Relaxed surfaces of P4Nb16C8Se8Cs (P-6m2)

Miller indices refer to the conventional cell with roughly a = 6.7 Å, c = 17.8 Å. A slab's termination, or an adsorbate's site, needn't be the most stable one. Unless it was free, the lattice is the bulk crystal's, which may come from another functional.

A (0001) slab (16 C, 2 Cs, 32 Nb, 8 P and 16 Se atoms), relaxed in r2SCAN:
74
Lattice="6.6708 0 0 0 11.5542 0 0 0 34.1896" pbc="T T F"
Cs 0 11.542 8.533
Se 1.686 0.98 11.309
Se 4.985 0.98 11.309
Se 0 3.856 11.29
Se 3.335 3.86 11.293
Se 1.669 6.735 11.291
Se 5.002 6.735 11.291
Se 0 9.601 11.309
Se 3.335 9.627 11.284
Nb 0 1.937 13.084
Nb 3.335 1.944 13.089
Nb 1.67 4.815 13.074
Nb 5 4.815 13.074
Nb 0 7.683 13.082
Nb 3.335 7.698 13.073
Nb 1.676 10.585 13.084
Nb 4.994 10.585 13.084
C 0 -0.001 14.213
C 3.335 0.003 14.218
C 1.666 2.893 14.221
C 5.005 2.893 14.221
C 0 5.774 14.22
C 3.335 5.779 14.217
C 1.668 8.662 14.216
C 5.003 8.662 14.216
Nb 1.669 0.963 15.366
Nb 5.001 0.963 15.366
Nb 0 3.854 15.367
Nb 3.335 3.856 15.37
Nb 1.67 6.742 15.371
Nb 5.001 6.742 15.371
Nb 0 9.626 15.366
Nb 3.335 9.627 15.368
P 0 1.925 17.095
P 3.335 1.925 17.094
P 1.668 4.814 17.097
P 5.003 4.814 17.097
P 0 7.702 17.095
P 3.335 7.702 17.095
P 1.667 10.591 17.093
P 5.003 10.591 17.093
Nb 1.665 0.965 18.819
Nb 5.005 0.965 18.819
Nb 0 3.85 18.822
Nb 3.335 3.849 18.824
Nb 1.666 6.74 18.823
Nb 5.005 6.74 18.823
Nb 0 9.633 18.819
Nb 3.335 9.631 18.822
C 0 0.002 19.972
C 1.668 2.885 19.973
C 5.003 2.885 19.973
C 0 5.78 19.971
C 3.335 5.777 19.976
C 1.669 8.671 19.968
C 5.002 8.671 19.968
C 3.335 11.551 19.97
Nb 0 1.921 21.117
Nb 3.335 1.906 21.108
Nb 1.659 4.808 21.106
Nb 5.012 4.808 21.106
Nb 0 7.721 21.1
Nb 3.335 7.714 21.106
Nb 1.665 10.592 21.116
Nb 5.006 10.592 21.116
Se 1.667 0.958 22.898
Se 5.004 0.958 22.898
Se 0 3.85 22.906
Se 3.335 3.824 22.88
Se 1.65 6.757 22.88
Se 5.021 6.757 22.88
Se 0 9.637 22.897
Se 3.335 9.633 22.899
Cs 3.335 5.764 25.656

A (0001) slab with O added as an adsorbate (16 C, 2 Cs, 32 Nb, 1 O, 8 P and 16 Se atoms), relaxed in r2SCAN with the first 41 atoms held:
75
Lattice="6.6708 0 0 0 11.5542 0 0 0 34.1896" pbc="T T F"
Cs 0 11.542 7.283
Se 0 3.856 10.04
Se 3.335 3.86 10.043
Se 1.669 6.735 10.041
Se 5.002 6.735 10.041
Se 3.335 9.627 10.034
Se 1.686 0.98 10.059
Se 4.985 0.98 10.059
Se 0 9.601 10.059
Nb 0 1.937 11.834
Nb 3.335 1.944 11.839
Nb 1.67 4.815 11.824
Nb 5 4.815 11.824
Nb 0 7.683 11.832
Nb 3.335 7.698 11.823
Nb 1.676 10.585 11.834
Nb 4.994 10.585 11.834
C 0 -0.001 12.963
C 3.335 0.003 12.968
C 1.666 2.893 12.971
C 5.005 2.893 12.971
C 0 5.774 12.97
C 3.335 5.779 12.967
C 1.668 8.662 12.966
C 5.003 8.662 12.966
Nb 1.669 0.963 14.116
Nb 5.001 0.963 14.116
Nb 0 3.854 14.117
Nb 3.335 3.856 14.12
Nb 1.67 6.742 14.121
Nb 5.001 6.742 14.121
Nb 0 9.626 14.116
Nb 3.335 9.627 14.118
P 0 1.925 15.845
P 3.335 1.925 15.844
P 1.668 4.814 15.847
P 5.003 4.814 15.847
P 0 7.702 15.845
P 3.335 7.702 15.845
P 1.667 10.591 15.843
P 5.003 10.591 15.843
Nb 1.672 0.961 17.568
Nb 4.999 0.963 17.568
Nb 3.334 3.844 17.569
Nb 0.001 3.85 17.587
Nb 1.665 6.751 17.571
Nb 5.006 6.751 17.575
Nb 0.002 9.631 17.573
Nb 3.334 9.63 17.573
C 0 -0.001 18.719
C 1.67 2.883 18.723
C 5 2.881 18.723
C 3.335 5.779 18.713
C 6.67 5.788 18.719
C 1.668 8.668 18.72
C 5.004 8.666 18.723
C 3.336 11.547 18.72
Nb 0.001 1.889 19.867
Nb 3.334 1.906 19.851
Nb 1.684 4.835 19.855
Nb 4.984 4.825 19.855
Nb 0.009 7.714 19.861
Nb 3.328 7.712 19.863
Nb 1.669 10.587 19.868
Nb 5.002 10.585 19.867
Se 3.32 3.829 21.628
Se 0.006 3.857 21.573
Se 5.007 6.759 21.64
Se 1.672 0.957 21.654
Se 4.999 0.959 21.654
Se 1.669 6.746 21.656
Se 0.002 9.633 21.651
Se 3.335 9.631 21.651
O 6.662 3.923 23.267
Cs 4.511 4.942 24.642

A (0001) slab with O added as an adsorbate (16 C, 2 Cs, 32 Nb, 1 O, 8 P and 16 Se atoms), relaxed in r2SCAN with the first 41 atoms held:
75
Lattice="6.6708 0 0 0 11.5542 0 0 0 34.1896" pbc="T T F"
Cs 0 11.542 7.283
Se 0 3.856 10.04
Se 3.335 3.86 10.043
Se 1.669 6.735 10.041
Se 5.002 6.735 10.041
Se 3.335 9.627 10.034
Se 1.686 0.98 10.059
Se 4.985 0.98 10.059
Se 0 9.601 10.059
Nb 0 1.937 11.834
Nb 3.335 1.944 11.839
Nb 1.67 4.815 11.824
Nb 5 4.815 11.824
Nb 0 7.683 11.832
Nb 3.335 7.698 11.823
Nb 1.676 10.585 11.834
Nb 4.994 10.585 11.834
C 0 -0.001 12.963
C 3.335 0.003 12.968
C 1.666 2.893 12.971
C 5.005 2.893 12.971
C 0 5.774 12.97
C 3.335 5.779 12.967
C 1.668 8.662 12.966
C 5.003 8.662 12.966
Nb 1.669 0.963 14.116
Nb 5.001 0.963 14.116
Nb 0 3.854 14.117
Nb 3.335 3.856 14.12
Nb 1.67 6.742 14.121
Nb 5.001 6.742 14.121
Nb 0 9.626 14.116
Nb 3.335 9.627 14.118
P 0 1.925 15.845
P 3.335 1.925 15.844
P 1.668 4.814 15.847
P 5.003 4.814 15.847
P 0 7.702 15.845
P 3.335 7.702 15.845
P 1.667 10.591 15.843
P 5.003 10.591 15.843
Nb 1.67 0.963 17.568
Nb 5.001 0.963 17.568
Nb 0 3.849 17.585
Nb 3.335 3.841 17.568
Nb 1.664 6.751 17.571
Nb 5.007 6.751 17.571
Nb 0 9.632 17.573
Nb 3.335 9.629 17.573
C 0 0.008 18.725
C 1.668 2.881 18.723
C 5.003 2.881 18.723
C 0 5.789 18.715
C 3.335 5.775 18.716
C 1.666 8.666 18.721
C 5.004 8.666 18.721
C 3.335 11.541 18.716
Nb 3.335 1.896 19.844
Nb 0 1.899 19.877
Nb 1.675 4.826 19.852
Nb 4.996 4.826 19.852
Nb 0 7.715 19.859
Nb 3.335 7.712 19.861
Nb 1.668 10.585 19.867
Nb 5.003 10.585 19.867
Se 3.335 3.805 21.6
Se 0 3.885 21.61
Se 1.664 6.75 21.646
Se 5.007 6.75 21.646
Se 1.673 0.956 21.654
Se 4.998 0.956 21.654
Se 0 9.632 21.652
Se 3.335 9.63 21.651
O 0 4.07 23.29
Cs 3.335 5.272 24.527

A (0001) slab (16 C, 2 Cs, 32 Nb, 8 P and 16 Se atoms), relaxed in r2SCAN with the first 41 atoms held:
74
Lattice="6.6708 0 0 0 11.5542 0 0 0 34.1896" pbc="T T F"
Cs 0 11.542 7.283
Se 0 3.856 10.04
Se 3.335 3.86 10.043
Se 1.669 6.735 10.041
Se 5.002 6.735 10.041
Se 3.335 9.627 10.034
Se 1.686 0.98 10.059
Se 4.985 0.98 10.059
Se 0 9.601 10.059
Nb 0 1.937 11.834
Nb 3.335 1.944 11.839
Nb 1.67 4.815 11.824
Nb 5 4.815 11.824
Nb 0 7.683 11.832
Nb 3.335 7.698 11.823
Nb 1.676 10.585 11.834
Nb 4.994 10.585 11.834
C 0 -0.001 12.963
C 3.335 0.003 12.968
C 1.666 2.893 12.971
C 5.005 2.893 12.971
C 0 5.774 12.97
C 3.335 5.779 12.967
C 1.668 8.662 12.966
C 5.003 8.662 12.966
Nb 1.669 0.963 14.116
Nb 5.001 0.963 14.116
Nb 0 3.854 14.117
Nb 3.335 3.856 14.12
Nb 1.67 6.742 14.121
Nb 5.001 6.742 14.121
Nb 0 9.626 14.116
Nb 3.335 9.627 14.118
P 0 1.925 15.845
P 3.335 1.925 15.844
P 1.668 4.814 15.847
P 5.003 4.814 15.847
P 0 7.702 15.845
P 3.335 7.702 15.845
P 1.667 10.591 15.843
P 5.003 10.591 15.843
Nb 1.667 0.961 17.57
Nb 5.004 0.962 17.571
Nb 0 3.852 17.576
Nb 3.335 3.851 17.577
Nb 1.666 6.743 17.575
Nb 5.005 6.742 17.58
Nb 0.003 9.632 17.574
Nb 3.333 9.632 17.574
C 1.668 2.886 18.723
C 5.004 2.884 18.723
C 3.337 5.779 18.722
C 6.669 5.779 18.722
C 1.668 8.669 18.719
C 5.004 8.665 18.725
C -0.001 11.55 18.72
C 3.336 11.549 18.72
Nb 0.001 1.908 19.858
Nb 3.335 1.908 19.857
Nb 1.667 4.826 19.851
Nb 5.005 4.812 19.857
Nb 0.012 7.712 19.861
Nb 3.324 7.712 19.86
Nb 1.667 10.591 19.866
Nb 5.004 10.588 19.866
Se 1.668 0.956 21.648
Se 0.02 3.838 21.634
Se 3.319 3.84 21.634
Se 5.004 6.767 21.634
Se 0.002 9.634 21.649
Se 3.333 9.634 21.649
Se 5.003 0.96 21.651
Se 1.668 6.744 21.656
Cs 5.001 4.824 24.417
